Relaxed structures from a DFT study of a Si vacancy near the interface of SiO2 on Si0.75Ge0.25(001) strained to Si

They can include metastable forms and reference structures, such as a clean host or a free molecule. Learned potentials proposed many of the starting structures, and made any amorphous part.

A periodic cell (Ge40H12O138Si225, charge +1, net moment 1 μB), relaxed in HSE06:
415
Lattice="10.8886 10.8886 0 -10.8886 10.8886 0 0.5327 0.1803 30.2467" pbc="T T T"
O -8.067 8.177 0.186
O 2.836 8.166 0.194
O -2.545 2.679 0.289
O -2.561 13.586 0.287
Si 1.673 7.077 0.625
Si -6.474 14.997 0.642
Si 4.417 15.001 0.644
Si 1.667 17.968 0.618
Si -6.947 9.296 0.66
Si 3.952 9.295 0.655
Si -9.601 12.13 0.749
Si 1.287 12.142 0.715
Si -3.427 7.351 0.795
Si -1.736 9.092 0.761
Si -3.636 12.437 0.779
Si 7.262 12.427 0.789
Si -3.422 18.247 0.792
Si -1.73 19.979 0.77
Si -1.424 3.734 0.881
Si -1.441 14.653 0.858
Si 2.827 5.394 1.872
Si 2.832 16.296 1.869
Si -2.547 5.495 1.99
Si -5.303 8.181 1.972
Si 0.101 8.189 1.978
Si 5.598 8.18 1.974
Si -8.072 10.885 2.016
Si 2.828 10.904 1.981
Si -2.564 16.392 1.999
Si 0.099 19.066 1.99
Si -2.59 10.836 2.111
Si 8.305 10.822 2.13
Si -5.212 13.634 2.062
Si 5.687 13.637 2.057
Si 0.055 2.541 2.239
Si 0.064 13.482 2.185
Si 1.509 4.038 3.329
Si 4.203 6.764 3.275
Si 1.472 9.54 3.349
Si -6.679 12.273 3.335
Si 4.219 12.276 3.321
Si 1.519 14.941 3.323
Si 4.203 17.647 3.291
Si -3.872 4.117 3.399
Si -1.179 6.792 3.384
Si -9.424 9.508 3.385
Si -4.027 9.536 3.417
Si 6.874 9.523 3.44
Si -3.898 15.02 3.406
Si -1.183 17.673 3.397
Si -1.272 12.167 3.524
Si 9.623 12.088 3.593
Ge -5.323 5.433 4.739
Si -8.028 8.146 4.704
Si -2.58 8.176 4.715
Si 2.866 8.16 4.662
Si -8.023 13.612 4.727
Si 2.89 13.633 4.714
Si -2.566 2.725 4.795
Ge 0.151 5.392 4.758
Ge 0.128 10.818 4.837
Ge -5.376 10.898 4.79
Ge 5.515 10.898 4.787
Si -2.585 13.641 4.791
Ge -5.367 16.308 4.75
Ge 0.155 16.28 4.769
Si -2.576 19.039 4.755
Ge 0.12 21.59 4.946
Ge -3.93 6.829 6.148
Ge 1.531 6.821 6.131
Si -6.724 9.486 6.147
Si 4.146 9.503 6.13
Ge 1.518 12.284 6.146
Si 4.234 14.943 6.134
Si -1.216 4.045 6.176
Si -1.272 9.477 6.185
Ge -9.378 12.242 6.172
Ge -3.961 12.288 6.178
Ge 6.944 12.263 6.182
Si -6.713 14.947 6.157
Si -1.23 14.959 6.187
Ge -3.957 17.704 6.16
Ge 1.525 17.674 6.191
Si -1.264 20.192 6.353
Si -2.567 5.419 7.517
Si 2.862 5.432 7.539
Si -5.327 8.193 7.529
Si 0.114 8.151 7.525
Si 5.514 8.18 7.516
Si -8.048 10.831 7.539
Si -2.584 10.886 7.541
Si 2.841 10.872 7.526
Si -5.36 13.629 7.538
Si 0.128 13.629 7.548
Si 5.572 13.634 7.547
Si -2.598 16.313 7.533
Si 2.932 16.308 7.529
Si 0.126 2.714 7.56
Si 8.321 10.856 7.556
Si 0.101 18.79 7.803
Si 4.158 12.302 8.845
Si 1.493 15.022 8.849
Si 1.512 4.059 8.891
Si -1.235 6.793 8.874
Si 4.179 6.832 8.903
Si -3.956 9.538 8.888
Si 1.472 9.516 8.873
Si 6.88 9.549 8.851
Si -6.715 12.251 8.869
Si -1.25 12.277 8.898
Si 9.64 12.253 8.919
Si -3.95 14.963 8.878
Si 6.967 14.966 8.891
Si 4.225 17.724 8.907
Si 1.49 20.343 8.916
Ge 0.056 16.647 9.938
Si -2.584 8.166 10.214
Ge 0.119 5.408 10.263
Si -7.977 8.224 10.302
Si 2.827 8.2 10.269
Ge -5.328 10.939 10.259
Ge 0.106 10.876 10.272
Ge 5.494 10.947 10.279
Si -8.007 13.62 10.263
Si 8.307 13.634 10.291
Si -2.578 13.672 10.264
Si 2.853 13.675 10.26
Ge -5.338 16.316 10.257
Ge 5.6 16.335 10.277
Ge 0.141 21.758 10.274
Si 8.14 8.306 10.366
Si -1.218 15.147 11.5
Si -1.286 9.49 11.626
Ge 1.521 12.289 11.648
Ge 1.506 17.708 11.614
Si -1.232 20.38 11.643
Si -1.229 4.069 11.692
Ge -3.899 6.838 11.691
Ge 1.504 6.795 11.678
Si -6.676 9.605 11.684
Si 4.135 9.584 11.656
Ge -9.344 12.261 11.68
Ge -3.972 12.341 11.698
Ge 6.889 12.318 11.7
Si -6.676 14.955 11.678
Si 4.226 14.974 11.663
Ge -3.955 17.678 11.7
Si 0.139 13.738 12.909
Si 0.152 2.723 13.031
Si 0.042 8.126 13
Si -5.311 8.256 12.99
Si 5.522 8.271 12.983
Si -2.643 10.847 12.971
Si 8.215 10.826 12.974
Si 2.91 16.335 13.025
Si 0.074 19.001 13.011
Si -2.546 5.435 13.085
Si 2.911 5.429 13.057
Si -8.01 10.914 13.129
Si 2.842 10.933 13.113
Si -2.528 16.338 13.062
Si -5.352 13.69 13.15
Si 5.523 13.691 13.153
Si 9.619 12.18 14.229
Si -1.261 12.273 14.157
Si 1.417 9.462 14.294
Si 4.261 17.798 14.336
Si 1.441 20.341 14.312
Si 1.556 4.052 14.393
Si 4.255 6.891 14.354
Si -3.99 9.549 14.414
Si 6.877 9.527 14.407
Si 1.549 14.968 14.353
Si -1.246 6.813 14.481
Si 4.17 12.32 14.538
Si -3.901 15.041 14.465
Si 6.975 15.035 14.483
Si -1.245 17.712 14.478
Si -6.703 12.324 14.553
Si 0.001 10.825 15.519
Si 10.903 10.764 15.578
Si 2.8 8.181 15.681
Si 8.376 13.543 15.666
Si -2.507 13.557 15.654
Si 2.819 19.059 15.693
Ge 0.205 5.418 15.783
Ge -5.126 5.763 15.816
Ge 5.784 5.765 15.813
Si -2.628 8.223 15.792
Si 8.256 8.223 15.794
Ge 0.208 16.315 15.772
Si 3.014 2.979 15.939
Ge -5.305 10.926 15.887
Ge 5.574 10.929 15.88
Si 2.999 13.876 15.912
O 1.06 0.907 16.299
O 1.058 11.801 16.298
Si -0.816 3.632 16.947
Si -0.82 14.534 16.936
Si -1.472 9.785 17.03
Si 4.197 15.504 17.05
Si 4.214 4.616 17.05
Si 1.814 6.581 17.09
Si -6.923 9.628 17.088
Si 3.961 9.622 17.079
Si 9.409 9.767 17.069
Si -3.584 12.072 17.11
Si 7.299 12.068 17.121
Si 1.811 17.474 17.093
Si 0.801 2.027 17.442
O 2.309 2.641 17.435
Si 0.793 12.928 17.433
O 2.298 13.549 17.413
Ge -3.964 7.198 17.492
Ge 6.934 7.19 17.503
O 3.039 5.627 17.605
O -2.513 10.929 17.6
O 8.366 10.921 17.612
O 3.019 16.503 17.618
H -7.865 10.563 17.76
H 3.03 10.562 17.758
H -1.28 4.017 18.29
O -0.849 9 18.327
O -5.854 14.895 18.312
H -1.273 14.928 18.28
O 5.018 14.875 18.303
O 1.1 7.215 18.402
O -4.069 12.939 18.399
O 6.807 12.93 18.41
O 1.088 18.116 18.397
O -0.905 19.86 18.379
Si -5.553 8.588 18.621
Si 5.332 8.582 18.614
O 0.298 1.255 18.767
O 0.293 12.165 18.764
O -3.352 4.502 19.126
Si -0.253 7.712 19.12
Si -4.565 14.317 19.084
Si 6.314 14.318 19.08
O -3.338 15.382 19.145
Si -0.258 18.583 19.146
O -1.313 6.473 19.157
O -1.3 17.331 19.189
Si -2.881 6.049 19.375
O 5.924 9.877 19.445
Si -2.873 16.929 19.39
O -4.957 9.882 19.452
O -6.116 7.558 19.773
O 4.755 7.557 19.762
Si 0.029 1.278 20.359
Si 0.024 12.181 20.355
O 0.156 8.197 20.601
O -5.056 14.008 20.572
O 5.829 14.023 20.573
O 0.172 19.07 20.622
O -1.56 12.127 20.737
O 9.333 12.108 20.736
O 0.67 2.646 20.889
Si -5.252 10.444 20.949
Si 5.637 10.435 20.945
O 0.669 13.546 20.89
O -3.124 6.326 20.967
O -10.188 10.816 20.962
O 0.693 10.827 20.953
O -6.256 11.702 20.998
O 4.647 11.704 20.997
O -3.134 17.223 20.974
O 3.254 3.006 21.228
O 3.254 13.885 21.234
Si -6.299 7.7 21.383
Si 4.571 7.696 21.372
Si -6.183 13.256 21.444
Si 4.711 13.258 21.446
O 1.591 4.999 21.647
Si 0.035 9.481 21.574
O -3.855 10.945 21.553
O 7.04 10.918 21.551
O 1.605 15.892 21.641
Si 0.046 20.359 21.588
O 3.052 7.287 21.728
O 3.072 18.177 21.738
Si 1.782 3.38 21.792
O -5.943 9.233 21.78
O 4.934 9.228 21.77
O -1.548 9.744 21.808
O 9.352 9.732 21.821
Si -2.299 11.175 21.834
Si 8.593 11.159 21.835
Si 1.784 14.273 21.793
O -5.323 6.725 22.211
O 5.541 6.712 22.196
Si -3.839 6.128 22.415
Si -3.862 17.018 22.414
Si 2.331 6.107 22.563
Si 2.347 16.993 22.564
O -3.903 4.572 22.872
O -3.913 15.461 22.871
O 0.76 9.193 22.975
O -5.679 13.435 22.971
O 5.218 13.437 22.971
O 0.77 20.075 22.991
O 1.525 2.838 23.286
O -2.154 11.832 23.291
O 8.733 11.829 23.287
O 1.519 13.738 23.288
O 3.465 5.28 23.366
O 3.478 16.159 23.362
O -3.114 6.956 23.602
O -3.158 17.858 23.605
O 1.336 6.742 23.655
O 1.353 17.622 23.66
Si -4.693 14.396 23.822
Si 6.205 14.398 23.822
H 1.96 3.248 24.038
H 1.961 14.142 24.039
Si 0.674 8.119 24.173
Si 0.668 18.987 24.176
O -0.846 7.808 24.541
O -0.858 18.658 24.502
Si -2.807 12.098 24.734
Si 8.083 12.096 24.732
O -3.69 13.45 24.658
O 7.206 13.451 24.658
Si 3.912 5.121 24.897
O -5.567 15.235 24.894
O 5.332 15.237 24.897
Si 3.921 16.006 24.896
Si -2.292 18.124 24.945
Si -2.275 7.239 24.957
O -3.71 10.812 25.176
O 7.174 10.813 25.168
O 1.415 8.704 25.463
O 1.373 19.562 25.489
O 2.734 4.213 25.554
O 4.054 6.565 25.587
O 2.743 15.099 25.554
O 4.056 17.454 25.58
O -2.109 5.846 25.78
O -1.579 12.344 25.754
O 9.311 12.337 25.753
O -2.144 16.726 25.763
O -2.947 8.373 25.907
O 7.956 8.382 25.901
O -5.458 8.828 25.972
O 5.44 8.824 25.977
H -8.046 10.628 26.134
Si -4.017 9.561 26.167
Si 6.879 9.563 26.164
H 2.865 10.648 26.167
O 0.757 2.68 26.399
O 0.759 13.574 26.401
Si -6.354 7.66 26.669
Si 4.539 7.66 26.674
Si -8.744 9.455 26.671
Si 2.159 9.467 26.674
Si -0.737 2.234 26.876
Si 2.027 3.565 26.852
Si -0.736 13.129 26.876
Si 2.033 14.455 26.853
O -1.526 3.614 27.227
Si -1.909 5.193 27.247
O -1.524 14.509 27.223
Si -1.911 16.088 27.232
O -7.656 8.399 27.286
O 3.239 8.402 27.291
O -7.771 13.519 27.583
O 3.121 13.513 27.582
O -3.985 10.182 27.671
O 6.918 10.19 27.665
O -5.585 15.038 27.669
O 5.294 15.039 27.672
O 1.608 4.769 27.832
O -5.505 6.834 27.786
O 5.389 6.832 27.789
O 1.075 9.948 27.779
O 1.62 15.661 27.834
O 1.079 20.84 27.786
O -0.702 16.921 27.947
O -0.717 6.007 28.008
O -5.532 12.336 28.007
O 5.367 12.339 28.027
O -3.294 5.369 28.051
O -0.547 12.072 28.099
O 10.339 12.069 28.101
O -3.283 16.263 28.06
Si -6.324 13.717 28.264
Si 4.564 13.717 28.271
Si -4.863 16.336 28.342
Si 6.018 16.338 28.339
Si -4.743 11.123 28.745
Si 6.158 11.118 28.748
Si 0.585 5.503 28.834
Si 0.125 10.765 28.799
Si 11.019 10.769 28.805
Si 0.58 16.416 28.804
O -0.974 9.747 29.432
O 9.924 9.751 29.444
O 1.4 6.702 29.548
O 1.393 17.605 29.537
H -3.183 7.294 29.61
O -5.783 10.206 29.585
O 5.12 10.184 29.57
H -3.173 18.184 29.608
O -3.669 11.827 29.718
O 7.232 11.804 29.735
O -6.488 14.028 29.846
O 0.07 4.425 29.916
O 4.394 14.033 29.853
O 0.018 15.354 29.874
O 5.777 16.251 29.948
H 2.37 13.267 29.991
O -5.108 16.247 29.95
H 2.394 2.39 30.062
O -9.921 11.243 30.099
O 0.955 11.232 30.102

A periodic cell (Ge40H12O138Si225), relaxed in HSE06:
415
Lattice="10.8886 10.8886 0 -10.8886 10.8886 0 0.5327 0.1803 30.2467" pbc="T T T"
O -8.073 8.191 0.196
O 2.837 8.18 0.201
O -2.545 2.68 0.303
O -2.555 13.599 0.3
Si 1.691 7.078 0.646
Si 1.661 17.984 0.638
Si -6.952 9.309 0.676
Si 3.956 9.302 0.672
Si -9.598 12.146 0.75
Si 1.281 12.158 0.732
Si -6.454 15.013 0.664
Si 4.411 15.019 0.662
Si -3.457 7.375 0.819
Si -1.745 9.103 0.777
Si 7.258 12.431 0.802
Si -3.628 12.451 0.801
Si -3.417 18.259 0.814
Si -1.727 19.992 0.785
Si -1.436 3.76 0.872
Si -1.437 14.667 0.877
Si 2.881 5.422 1.92
Si 2.821 16.313 1.896
Si -2.57 5.513 1.989
Si -5.337 8.196 2.015
Si 0.099 8.182 1.978
Si 5.606 8.195 1.997
Si -8.071 10.901 2.025
Si 2.824 10.911 1.988
Si -2.551 16.408 2.022
Si 0.098 19.083 2.014
Si -2.589 10.847 2.131
Si 8.305 10.832 2.145
Si 5.679 13.646 2.063
Si -5.197 13.653 2.089
Si 0.068 2.599 2.213
Si 0.065 13.501 2.211
Si 1.53 4.067 3.337
Si 1.491 9.515 3.348
Si -6.675 12.289 3.344
Si 4.21 12.287 3.329
Si -3.909 4.159 3.4
Si -1.189 6.797 3.386
Si 4.29 6.764 3.352
Si -9.434 9.542 3.4
Si -4.036 9.548 3.433
Si -3.866 15.023 3.44
Si 1.508 14.969 3.362
Si -1.18 17.691 3.43
Si 4.134 17.684 3.353
Si 6.877 9.529 3.466
Si -1.255 12.162 3.545
Si 9.613 12.172 3.555
Si -2.596 8.172 4.721
Si 2.907 8.16 4.681
Si 2.877 13.634 4.727
Si -7.986 13.662 4.734
Si -2.584 2.787 4.778
Ge 0.16 5.415 4.761
Ge 0.138 10.778 4.831
Ge -5.4 10.892 4.804
Ge 5.517 10.922 4.794
Si -2.575 13.619 4.819
Ge 0.134 16.296 4.828
Ge 5.514 16.338 4.759
Si 2.744 19.044 4.802
Si -2.56 19.067 4.792
Ge -5.219 16.343 4.875
Ge 0.133 21.723 4.887
Ge 1.559 6.823 6.138
Si 4.219 9.469 6.148
Ge 1.562 12.202 6.133
Si -1.222 4.081 6.173
Ge -3.963 6.838 6.154
Si -6.767 9.499 6.166
Si -1.271 9.453 6.189
Ge -9.362 12.316 6.167
Ge -3.963 12.259 6.187
Ge 6.887 12.375 6.16
Si -1.188 14.885 6.223
Si -6.655 14.97 6.179
Si 4.14 15.003 6.163
Si 9.582 9.538 6.251
Ge -3.718 17.677 6.367
Ge 1.299 17.77 6.369
Si -2.587 5.437 7.519
Si 2.907 5.454 7.55
Si 0.127 8.139 7.529
Si -5.375 8.185 7.536
Si -2.596 10.845 7.547
Si 2.892 10.824 7.534
Si -8.068 10.882 7.54
Si 8.26 10.993 7.519
Si 0.165 13.509 7.531
Si 0.13 2.765 7.561
Si 5.627 8.189 7.555
Si -5.318 13.628 7.553
Si 5.506 13.696 7.552
Si 2.794 16.342 7.569
Si -2.255 16.224 7.835
Si -0.252 19.125 7.893
Si 1.536 4.091 8.89
Si -1.236 6.791 8.875
Si 4.253 6.834 8.905
Si -3.985 9.508 8.89
Si 1.502 9.484 8.878
Si 6.98 9.585 8.872
Si -1.251 12.212 8.909
Si -6.705 12.268 8.873
Si 4.184 12.273 8.854
Si 9.633 12.314 8.913
Si -3.885 14.912 8.916
Si 1.467 14.906 8.87
Si 6.935 14.995 8.892
Si 4.153 17.724 8.906
Si 1.417 20.451 8.908
Ge -0.242 16.239 9.897
Si -2.239 19.139 9.881
Si -2.602 8.146 10.215
Ge 0.132 5.422 10.265
Si 2.88 8.187 10.269
Ge 0.117 10.822 10.278
Ge -5.398 10.871 10.258
Ge 5.553 10.934 10.258
Ge 11.031 10.974 10.317
Si -2.623 13.529 10.317
Si 2.858 13.608 10.263
Si -7.967 13.667 10.261
Si 8.289 13.673 10.291
Ge -5.228 16.342 10.256
Ge 5.546 16.344 10.273
Si 2.765 19.081 10.25
Ge 1.276 17.636 11.451
Ge -3.68 17.776 11.46
Si -1.29 9.45 11.629
Si 9.617 9.541 11.578
Si 4.204 9.565 11.646
Si -1.257 14.908 11.624
Ge 1.575 1.446 11.692
Si -1.23 4.092 11.689
Ge -3.935 6.829 11.686
Ge 1.535 6.796 11.674
Si -6.781 9.542 11.658
Ge -4.038 12.232 11.722
Ge 1.541 12.218 11.659
Ge 6.878 12.346 11.7
Si -6.611 14.989 11.662
Si 4.183 14.963 11.652
Si 5.682 8.229 12.854
Si 8.227 10.848 12.944
Si 2.781 16.323 12.926
Si 0.01 19.011 12.937
Si 0.157 2.76 13.039
Si 2.954 5.433 13.044
Si 0.056 8.105 13.002
Si -5.374 8.232 12.969
Si -2.667 10.778 12.982
Si 0.149 13.591 12.983
Si -2.529 16.323 13.006
Si -2.563 5.44 13.079
Si -8.037 10.911 13.117
Si 2.883 10.881 13.109
Si -5.358 13.668 13.146
Si 5.5 13.702 13.147
Si -1.281 12.171 14.199
Si 9.622 12.192 14.21
Si 4.351 6.902 14.271
Si 1.44 9.434 14.297
Si 1.532 14.933 14.342
Si 4.178 17.761 14.275
Si 1.407 20.313 14.263
Si 1.577 4.076 14.388
Si -4.036 9.502 14.408
Si 6.898 9.528 14.367
Si -3.903 15.042 14.432
Si -1.254 17.694 14.435
Si -1.252 6.806 14.476
Si -6.717 12.31 14.544
Si 4.169 12.308 14.533
Si 6.962 15.031 14.471
Si 10.889 10.752 15.548
Si 2.863 8.147 15.631
Si 0.012 10.759 15.552
Si -2.517 13.544 15.628
Si 8.371 13.542 15.654
Ge 0.195 16.302 15.746
Si 2.787 19.046 15.659
Ge 0.208 5.421 15.776
Ge 5.783 5.748 15.799
Ge -5.166 5.759 15.771
Si -2.648 8.206 15.786
Si 8.257 8.208 15.763
Si 3.014 2.97 15.931
Ge -5.318 10.912 15.878
Ge 5.586 10.91 15.85
Si 2.997 13.864 15.903
O -9.829 11.752 16.298
O 1.044 11.779 16.306
Si -0.811 3.621 16.926
Si -0.833 14.523 16.914
Si 4.208 4.614 17.041
Si -1.493 9.763 17.04
Si 9.403 9.751 17.043
Si 4.191 15.494 17.033
Si 1.826 6.584 17.063
Si -6.941 9.604 17.062
Si 3.975 9.606 17.053
Si -3.596 12.07 17.095
Si 7.298 12.054 17.1
Si 1.798 17.457 17.07
Si 0.797 2.004 17.419
O 2.303 2.62 17.421
Si 0.781 12.923 17.422
O 2.285 13.542 17.401
Ge -3.985 7.175 17.477
Ge 6.935 7.181 17.482
O 3.026 5.612 17.607
O -2.517 10.934 17.587
O 8.365 10.907 17.595
O 3.011 16.493 17.601
H -7.883 10.529 17.748
H 3.024 10.534 17.72
H -1.253 4.002 18.279
O -5.857 14.901 18.308
H -1.293 14.915 18.256
O 5.025 14.881 18.288
O 1.095 7.251 18.356
O -0.908 8.983 18.358
O -4.08 12.935 18.389
O 6.797 12.914 18.393
O 1.085 18.1 18.381
O -0.903 19.853 18.358
Si -5.569 8.574 18.602
Si 5.338 8.574 18.601
O 0.293 1.261 18.763
O 0.289 12.177 18.768
O -3.342 4.479 19.12
O -1.308 6.446 19.148
Si -0.26 7.697 19.107
Si -4.569 14.315 19.074
Si 6.314 14.305 19.061
O -3.341 15.378 19.147
Si -0.259 18.576 19.126
O -1.3 17.325 19.183
Si -2.881 6.03 19.359
O -4.98 9.872 19.437
O 5.929 9.868 19.44
Si -2.876 16.928 19.375
O -6.135 7.551 19.761
O 4.758 7.554 19.757
Si 0.027 1.278 20.351
Si 0.021 12.169 20.355
O 0.162 8.171 20.593
O -5.059 14.003 20.564
O 5.825 14.015 20.556
O 0.172 19.069 20.603
O -1.563 12.11 20.739
O 9.332 12.109 20.737
O 0.669 2.642 20.896
Si -5.261 10.432 20.936
Si 5.639 10.431 20.935
O 0.688 10.806 20.938
O 0.663 13.524 20.92
O -3.125 6.315 20.954
O -10.191 10.814 20.953
O -6.256 11.697 21
O 4.646 11.699 20.989
O -3.135 17.227 20.963
O -7.635 13.891 21.232
O 3.252 13.881 21.231
Si -6.31 7.691 21.37
Si 4.575 7.695 21.365
Si -6.181 13.253 21.44
Si 4.711 13.254 21.434
O -3.858 10.92 21.541
O 7.039 10.918 21.55
Si 0.034 9.459 21.559
Si 0.045 20.354 21.572
O 1.591 4.995 21.66
O 3.057 7.281 21.727
O 1.596 15.878 21.661
O 3.062 18.166 21.734
Si 1.782 3.375 21.796
O -5.957 9.225 21.77
O 4.933 9.227 21.766
O -1.549 9.721 21.797
O 9.35 9.727 21.811
Si -2.303 11.151 21.826
Si 8.593 11.155 21.831
Si 1.785 14.259 21.805
O -5.328 6.719 22.195
O 5.546 6.718 22.197
Si -3.844 6.127 22.401
Si -3.855 17.022 22.405
Si 2.339 6.104 22.569
Si 2.34 16.988 22.57
O -3.908 4.573 22.868
O -3.911 15.466 22.862
O 0.757 9.18 22.965
O -5.674 13.436 22.966
O 5.218 13.435 22.96
O 0.769 20.07 22.976
O 1.529 2.833 23.292
O -2.159 11.803 23.288
O 8.738 11.818 23.288
O 1.544 13.723 23.305
O 3.474 5.278 23.369
O 3.478 16.164 23.369
O -3.127 6.959 23.594
O -3.145 17.857 23.598
O 1.353 6.744 23.669
O 1.35 17.624 23.666
Si -4.686 14.399 23.813
Si 6.201 14.396 23.815
H 1.972 3.24 24.041
H 1.982 14.141 24.05
Si 0.671 8.116 24.171
Si 0.67 18.996 24.172
O -0.85 7.791 24.525
O -0.856 18.677 24.511
O 7.206 13.449 24.647
O -3.676 13.454 24.641
Si -2.8 12.099 24.73
Si 8.087 12.098 24.73
Si 3.923 5.119 24.9
Si -2.286 7.243 24.949
O -5.555 15.234 24.893
O 5.328 15.226 24.896
Si 3.925 16.011 24.901
Si -2.289 18.13 24.944
O -3.712 10.827 25.191
O 7.178 10.817 25.174
O 1.388 8.718 25.468
O 1.383 19.582 25.478
O 2.748 4.208 25.557
O 4.064 6.564 25.589
O 2.74 15.117 25.564
O 4.075 17.458 25.581
O -1.566 12.356 25.739
O -2.13 5.853 25.781
O 9.313 12.353 25.751
O -2.132 16.733 25.763
O -2.945 8.386 25.897
O 7.947 8.382 25.9
O -5.455 8.84 25.99
O 5.434 8.832 25.986
Si -4.013 9.573 26.18
Si 6.876 9.568 26.17
H -8.034 10.632 26.152
H 2.852 10.65 26.172
O 0.765 2.683 26.406
O 0.761 13.589 26.415
Si -6.348 7.664 26.678
Si 4.535 7.663 26.679
Si -8.742 9.459 26.675
Si 2.144 9.47 26.68
Si -0.734 2.244 26.879
Si 2.036 3.568 26.859
Si -0.736 13.136 26.876
Si 2.035 14.471 26.866
O -1.515 3.631 27.225
Si -1.901 5.211 27.249
O -1.53 14.514 27.222
Si -1.908 16.096 27.234
O -7.66 8.393 27.287
O 3.225 8.399 27.284
O -7.764 13.528 27.6
O 3.13 13.53 27.584
O -3.976 10.194 27.684
O 6.917 10.2 27.668
O -5.58 15.046 27.68
O 5.318 15.042 27.683
O 1.614 4.778 27.828
O -5.497 6.837 27.792
O 5.383 6.84 27.798
O 1.07 9.953 27.796
O 1.626 15.675 27.849
O 1.076 20.844 27.786
O -0.696 6.038 27.979
O -5.528 12.345 28.03
O 5.36 12.345 28.048
O -0.698 16.923 27.953
O -3.277 5.385 28.072
O -0.558 12.072 28.093
O 10.337 12.073 28.098
O -3.282 16.281 28.054
Si -6.317 13.728 28.285
Si 4.568 13.73 28.285
Si -4.86 16.347 28.351
Si 6.032 16.345 28.355
Si 0.591 5.519 28.826
Si 0.116 10.775 28.811
Si 11.02 10.776 28.81
Si -4.735 11.131 28.765
Si 6.16 11.123 28.761
Si 0.581 16.425 28.821
O -0.982 9.757 29.445
O 9.929 9.758 29.455
O 1.43 6.684 29.565
H -3.223 7.333 29.634
O -5.772 10.204 29.596
O 5.132 10.18 29.583
O 1.386 17.618 29.555
H -3.171 18.195 29.63
O -3.665 11.838 29.739
O 7.236 11.814 29.738
O 0.029 4.445 29.882
O -6.477 14.049 29.865
O 4.38 14.061 29.86
O 0.02 15.358 29.884
H 2.368 13.278 30.005
O -5.093 16.258 29.959
O 5.778 16.263 29.961
H 2.413 2.386 30.053
O -9.918 11.258 30.097
O 0.938 11.26 30.111
